Relaxed surfaces of Ho3Ga5 (Cmcm)

Miller indices refer to the conventional cell with roughly a = 9.3 Å, b = 7.4 Å, c = 9.7 Å. A slab's termination, or an adsorbate's site, needn't be the most stable one. Unless it was free, the lattice is the bulk crystal's, which may come from another functional.

A (111) slab (30 Ga and 18 Ho atoms), relaxed in r2SCAN:
48
Lattice="5.939 0 0 1.2001 11.166 0 0 0 29.2232" pbc="T T F"
Ho 1.766 4.938 7.761
Ga 4.821 4.563 8.097
Ho 4.644 7.531 8.3
Ga 3.306 2.426 8.414
Ga 6.06 10.212 8.399
Ho 0.351 1.689 8.751
Ga 1.645 7.634 8.807
Ga 2.828 9.983 8.768
Ga 3.366 5.608 10.218
Ga 1.934 3.392 10.538
Ga 4.687 3.31 10.587
Ho 3.411 0.495 10.688
Ga 6.058 8.756 10.697
Ga 1.6 10.859 10.975
Ho 6.255 5.808 11.156
Ho 3.166 8.248 11.54
Ho 0.445 2.054 12.661
Ho 3.335 4.479 13.124
Ga 3.245 10.602 13.321
Ga 3.586 1.553 13.412
Ga 4.86 7.038 13.568
Ho 6.185 9.738 13.564
Ga 1.699 6.91 13.789
Ga 6.247 4.658 13.956
Ga 2.031 2.525 15.267
Ga 0.64 0.273 15.435
Ga 3.417 0.145 15.655
Ho 3.293 8.611 15.659
Ga 4.691 5.629 15.811
Ga 6.232 7.746 15.903
Ho 4.942 2.704 16.099
Ho 1.894 5.129 16.562
Ho 6.312 10.1 17.683
Ho 2.023 1.375 18.067
Ga 1.939 7.489 18.249
Ho 4.866 6.688 18.535
Ga 3.42 9.592 18.526
Ga 3.591 3.873 18.637
Ga 6.344 3.791 18.685
Ga 4.912 1.574 19.005
Ga 1.893 10.714 20.416
Ho 1.987 5.494 20.473
Ga 6.65 8.365 20.455
Ga 4.972 4.757 20.809
Ga 3.418 8.136 20.824
Ho 4.834 10.817 20.923
Ga 3.456 2.619 21.126
Ho 0.573 2.245 21.463

A (111) slab (30 Ga and 18 Ho atoms), relaxed in r2SCAN:
48
Lattice="5.939 0 0 1.2001 11.166 0 0 0 28.9535" pbc="T T F"
Ga 3.366 5.406 7.78
Ga 4.668 3.177 7.904
Ga 2.122 3.141 7.974
Ho 3.451 0.36 8.139
Ga 6.073 8.655 8.224
Ga 1.689 10.674 8.435
Ho 6.333 5.676 8.551
Ho 3.177 8.131 8.813
Ho 0.401 1.992 9.972
Ga 3.507 1.585 10.748
Ho 3.363 4.534 10.68
Ga 3.223 10.528 10.653
Ga 4.934 7.066 10.855
Ho 6.168 9.805 11.033
Ga 1.691 6.915 11.15
Ga 6.291 4.613 11.368
Ga 2.025 2.586 12.642
Ga 0.713 0.333 12.752
Ho 3.314 8.564 13.009
Ga 3.368 0.146 13.081
Ga 4.69 5.662 13.2
Ga 6.247 7.761 13.261
Ho 4.967 2.687 13.473
Ho 1.877 5.177 13.993
Ho 6.4 10.142 14.961
Ho 2.111 1.466 15.48
Ga 2.031 7.557 15.692
Ga 3.588 9.657 15.753
Ga 3.71 4.007 15.872
Ho 4.964 6.755 15.945
Ga 0.425 3.82 16.201
Ga 5.053 1.567 16.312
Ga 1.987 10.705 17.585
Ga 6.587 8.403 17.803
Ho 2.109 5.514 17.92
Ga 3.344 8.253 18.099
Ga 3.571 2.568 18.206
Ga 5.055 4.791 18.301
Ho 4.915 10.785 18.273
Ho 0.738 2.16 18.982
Ho 5.1 7.188 20.14
Ho 1.945 9.643 20.402
Ga 0.65 4.645 20.519
Ga 2.205 6.664 20.73
Ho 3.627 3.793 20.815
Ga 2.41 0.975 21.049
Ga 4.956 1.011 20.98
Ga 4.911 9.912 21.174

A (110) slab (20 Ga and 12 Ho atoms), relaxed in r2SCAN:
32
Lattice="5.939 0 0 0 9.5314 0 0 0 27.0004" pbc="T T F"
Ga 0.223 2.383 8.115
Ho 3.204 2.383 8.429
Ga 3.37 5.352 8.796
Ga 3.37 8.945 8.796
Ho 0.408 4.861 9.517
Ho 0.408 9.436 9.517
Ga 4.688 7.149 10.128
Ga 2.052 7.149 10.189
Ga 4.905 2.383 10.711
Ga 1.735 2.383 11.038
Ho 3.387 4.81 11.815
Ho 3.387 9.487 11.815
Ga 0.364 0.535 12.428
Ga 0.364 4.231 12.428
Ho 0.399 7.149 12.605
Ga 4.758 2.383 13.424
Ga 3.52 7.149 13.577
Ho 1.94 2.383 14.396
Ga 1.975 5.3 14.572
Ga 1.975 8.997 14.572
Ho 4.89 0.044 15.186
Ho 4.89 4.721 15.186
Ga 0.604 7.149 15.962
Ga 3.373 7.149 16.289
Ga 0.287 2.383 16.811
Ga 3.59 2.383 16.872
Ho 1.93 0.095 17.483
Ho 1.93 4.671 17.483
Ga 4.908 0.586 18.205
Ga 4.908 4.18 18.205
Ho 5.073 7.149 18.572
Ga 2.116 7.149 18.886

A (010) slab (30 Ga and 18 Ho atoms), relaxed in r2SCAN:
48
Lattice="9.2086 0 0 0 9.5314 0 0 0 25.9175" pbc="T T F"
Ga 0 0.484 8.059
Ga 1.838 2.383 8.116
Ga 7.371 2.383 8.116
Ga 0 4.282 8.059
Ho 0 7.149 8.267
Ga 4.604 2.383 8.697
Ga 4.604 7.149 8.773
Ho 2.797 4.855 9.24
Ho 6.412 4.855 9.24
Ho 2.797 9.442 9.24
Ho 6.412 9.442 9.24
Ho 0 2.383 10.544
Ga 0 5.252 10.622
Ga 0 9.045 10.622
Ga 1.899 7.149 10.735
Ga 7.31 7.149 10.735
Ga 2.829 2.383 11.229
Ga 6.379 2.383 11.229
Ga 4.604 0.484 11.606
Ga 4.604 4.282 11.606
Ho 4.604 7.149 11.882
Ga 0 7.149 12.58
Ho 1.873 0 12.959
Ho 7.336 0 12.959
Ho 1.873 4.766 12.959
Ho 7.336 4.766 12.959
Ga 0 2.383 13.337
Ho 4.604 2.383 14.036
Ga 4.604 5.25 14.312
Ga 4.604 9.048 14.312
Ga 2.829 7.149 14.689
Ga 6.379 7.149 14.689
Ga 1.899 2.383 15.183
Ga 7.31 2.383 15.183
Ga 0 0.486 15.296
Ga 0 4.279 15.296
Ho 0 7.149 15.373
Ho 2.797 0.089 16.677
Ho 6.412 0.089 16.677
Ho 2.797 4.676 16.677
Ho 6.412 4.676 16.677
Ga 4.604 2.383 17.144
Ga 4.604 7.149 17.221
Ho 0 2.383 17.65
Ga 1.838 7.149 17.802
Ga 7.371 7.149 17.802
Ga 0 5.25 17.858
Ga 0 9.047 17.858

A (130) slab (50 Ga and 30 Ho atoms), relaxed in r2SCAN:
80
Lattice="9.5314 0 0 0 14.3132 0 0 0 26.5256" pbc="T T F"
Ga 7.149 3.12 7.964
Ho 0.122 1.612 8.111
Ho 4.644 1.612 8.111
Ga 2.383 3.564 8.163
Ga 2.383 6.166 8.241
Ga 7.149 11.111 8.361
Ho 2.383 12.816 8.39
Ga 0.487 7.945 8.492
Ga 4.279 7.945 8.492
Ga 5.331 13.013 8.549
Ga 8.966 13.013 8.549
Ho 7.149 8.145 8.607
Ga 2.383 9.762 8.715
Ho 4.966 5.041 8.937
Ho 9.331 5.041 8.937
Ga 7.149 0.463 9.059
Ga 2.383 1.035 10.015
Ho 4.778 10.519 10.27
Ho 9.519 10.519 10.27
Ga 7.149 12.531 10.569
Ga 7.149 5.672 10.651
Ga 0.557 2.801 10.788
Ga 4.208 2.801 10.788
Ga 2.383 4.648 10.816
Ho 2.383 7.556 10.912
Ho 7.149 2.763 10.962
Ga 5.272 7.504 10.969
Ga 9.026 7.504 10.969
Ga 2.383 12.261 11.097
Ho 0.028 14.115 11.411
Ho 4.738 14.115 11.411
Ga 7.149 9.308 11.584
Ga 2.383 9.967 12.477
Ho 0.048 5.118 12.794
Ho 4.717 5.118 12.794
Ga 7.149 6.977 12.901
Ga 7.149 0.325 13.033
Ga 0.504 11.693 13.145
Ga 4.262 11.693 13.145
Ho 2.383 2.141 13.18
Ho 7.149 11.7 13.346
Ga 5.27 2.148 13.381
Ga 9.028 2.148 13.381
Ga 2.383 13.516 13.492
Ga 2.383 6.863 13.625
Ho 4.814 8.723 13.732
Ho 9.483 8.723 13.732
Ga 7.149 3.874 14.048
Ga 2.383 4.533 14.941
Ho 4.794 14.039 15.115
Ho 9.504 14.039 15.115
Ga 7.149 1.58 15.428
Ga 0.506 6.337 15.557
Ga 4.26 6.337 15.557
Ho 7.149 6.285 15.614
Ho 2.383 11.078 15.564
Ga 7.149 9.193 15.71
Ga 5.323 11.04 15.738
Ga 8.974 11.04 15.738
Ga 2.383 8.169 15.874
Ga 2.383 1.309 15.956
Ho 0.013 3.322 16.256
Ho 4.753 3.322 16.256
Ga 7.149 12.806 16.511
Ga 2.383 13.378 17.467
Ho 0.2 8.799 17.589
Ho 4.565 8.799 17.589
Ga 7.149 4.078 17.81
Ho 2.383 5.695 17.919
Ga 0.566 0.828 17.976
Ga 4.2 0.828 17.976
Ga 5.253 5.895 18.034
Ga 9.044 5.895 18.034
Ho 7.149 1.025 18.135
Ga 2.383 2.73 18.164
Ga 7.149 7.675 18.285
Ga 7.149 10.277 18.362
Ho 4.888 12.229 18.414
Ho 9.409 12.229 18.414
Ga 2.383 10.721 18.561

A (112) slab (30 Ga and 18 Ho atoms), relaxed in r2SCAN:
48
Lattice="5.939 0 0 2.4002 15.0391 0 0 0 26.4164" pbc="T T F"
Ga 8.092 14.461 7.74
Ho 5.256 13.547 8.266
Ga 1.483 1.105 8.418
Ho 4.467 2.066 8.498
Ga 7.732 12.047 8.592
Ho 5.901 9.725 8.818
Ga 5.848 4.835 9.058
Ga 3.319 4.748 9.217
Ga 2.862 9.191 9.229
Ga 4.598 7.062 9.737
Ga 3.904 11.497 9.954
Ga 3.133 0.235 10.587
Ho 1.583 6.846 10.608
Ho 1.534 2.975 10.679
Ho 2.575 14.389 10.756
Ga 4.641 2.26 11.381
Ga 7.244 9.741 11.431
Ho 4.357 9.059 11.909
Ho 5.735 12.562 11.974
Ho 4.597 5.131 12.211
Ga 2.763 11.716 12.25
Ga 1.829 0.52 12.843
Ga 1.597 4.894 12.914
Ga 4.41 0.116 13.141
Ga 6.268 7.466 13.275
Ga 3.142 2.688 13.503
Ga 2.91 7.062 13.573
Ho 6.081 2.452 14.205
Ga 4.376 10.906 14.166
Ho 7.343 10.059 14.443
Ho 2.782 13.562 14.508
Ga 6.037 5.323 15.035
Ga 5.834 12.881 14.986
Ho 3.205 4.607 15.737
Ho 4.564 8.232 15.66
Ho 3.156 0.736 15.808
Ga 1.606 7.348 15.829
Ga 3.235 11.125 16.462
Ga 0.141 0.52 16.68
Ga 1.42 2.835 17.2
Ga 4.277 13.431 17.187
Ga 4.83 2.747 17.359
Ho 7.178 12.897 17.599
Ga 5.346 10.575 17.824
Ho 6.211 5.517 17.918
Ga 3.256 6.478 17.998
Ho 1.883 9.074 18.151
Ga 4.986 8.161 18.676

A (113) slab (40 Ga and 24 Ho atoms), relaxed in r2SCAN:
64
Lattice="5.939 0 0 -2.3388 19.883 0 0 0 25.6149" pbc="T T F"
Ga 2.493 18.749 7.52
Ga 0.138 18.243 7.906
Ga 0.798 8.521 8.016
Ho 4.798 3.559 8.247
Ga -0.424 13.844 8.202
Ho 3.947 7.438 8.347
Ho 2.535 13.022 8.276
Ga 0.537 6.006 8.428
Ga 1.738 2.824 8.502
Ga 3.536 0.747 8.725
Ga 2.567 10.064 8.832
Ho 3.944 16.458 8.842
Ga 1.054 15.778 9.082
Ho -0.412 10.989 9.18
Ho 0.527 0.308 9.469
Ga 2.617 5.042 9.577
Ga 4.244 13.565 10.54
Ga 0.898 13.307 10.617
Ga 0.14 3.032 10.807
Ho 1.136 18.27 10.8
Ho 1.36 7.796 10.935
Ga 4.299 8.672 10.926
Ho 3.175 2.343 11.154
Ga -1.888 17.902 11.407
Ga -0.295 15.614 11.477
Ho 2.724 11.281 11.573
Ho 4.537 5.741 11.736
Ga 1.561 4.857 11.928
Ga -0.12 10.486 12.075
Ga 5.128 0.547 12.182
Ho 2.643 15.284 12.235
Ga 1.745 0.063 12.419
Ga 2.994 8.539 13.196
Ga -0.389 8.055 13.433
Ho -0.243 13.202 13.38
Ga 2.52 18 13.54
Ga 3.178 3.746 13.687
Ho 0.202 2.862 13.879
Ho -0.323 17.204 14.042
Ga 2.695 12.872 14.137
Ga 4.288 10.584 14.208
Ho 1.564 6.26 14.461
Ho 3.379 0.807 14.68
Ga -1.899 19.814 14.689
Ga 4.599 5.571 14.808
Ho 1.264 10.216 14.815
Ga 1.502 15.178 14.998
Ga 4.095 14.921 15.075
Ga 2.122 3.561 16.038
Ho 4.212 8.295 16.146
Ho 2.812 17.497 16.435
Ga 1.346 12.708 16.533
Ho 4.395 12.028 16.773
Ga -0.167 18.421 16.782
Ga 1.203 7.855 16.89
Ga 3.001 5.779 17.113
Ga 4.202 2.596 17.187
Ho 0.792 1.165 17.267
Ho -0.135 15.464 17.339
Ho -0.06 5.044 17.368
Ga 2.824 14.642 17.413
Ga 3.941 0.081 17.599
Ga 2.262 10.242 17.709
Ga -0.093 9.737 18.095

A (310) slab (40 Ga and 24 Ho atoms), relaxed in r2SCAN:
64
Lattice="9.5314 0 0 0 12.1594 0 0 0 26.5255" pbc="T T F"
Ga 2.383 11.009 7.719
Ga 7.149 6.355 8.091
Ho 7.149 9.628 8.6
Ga 7.149 1.875 8.684
Ga 0.496 9.736 8.655
Ga 4.27 9.736 8.655
Ho 5.093 4.203 8.883
Ho 9.204 4.203 8.883
Ho 0.199 0.463 9.355
Ho 4.567 0.463 9.355
Ga 5.235 7.342 9.413
Ga 9.062 7.342 9.413
Ho 2.383 7.532 9.414
Ga 2.383 2.348 9.49
Ga 2.383 4.784 10.252
Ga 2.383 10.596 10.414
Ga 7.149 5.368 10.59
Ga 7.149 11.859 10.572
Ga 7.149 7.843 11.144
Ga 0.558 2.926 11.368
Ga 4.207 2.926 11.368
Ho 7.149 2.712 11.454
Ho 4.947 9.715 11.571
Ho 9.35 9.715 11.571
Ho 0.103 5.883 12.094
Ho 4.662 5.883 12.094
Ga 2.383 7.699 12.3
Ga 5.31 0.439 12.431
Ga 8.987 0.439 12.431
Ho 2.383 0.704 12.363
Ga 2.383 3.92 12.918
Ga 2.383 10.134 13.206
Ga 7.149 10.728 13.319
Ga 7.149 4.783 13.607
Ga 0.545 8.263 14.095
Ga 4.221 8.263 14.095
Ga 7.149 1.004 14.226
Ho 7.149 7.999 14.163
Ho 4.869 2.819 14.432
Ho 9.428 2.819 14.432
Ho 0.181 11.147 14.955
Ho 4.585 11.147 14.955
Ho 2.383 5.991 15.071
Ga 5.324 5.776 15.157
Ga 8.973 5.776 15.157
Ga 2.383 0.859 15.381
Ga 2.383 3.335 15.936
Ga 2.383 9.003 15.953
Ga 7.149 10.266 16.111
Ga 7.149 3.918 16.273
Ga 7.149 6.354 17.035
Ho 7.149 1.17 17.111
Ga 0.47 1.36 17.112
Ga 4.296 1.36 17.112
Ho 4.964 8.24 17.171
Ho 9.333 8.24 17.171
Ho 0.327 4.5 17.643
Ho 4.438 4.5 17.643
Ga 2.383 6.827 17.841
Ga 5.262 11.126 17.871
Ga 9.036 11.126 17.871
Ho 2.383 11.234 17.926
Ga 2.383 2.347 18.435
Ga 7.149 9.853 18.807
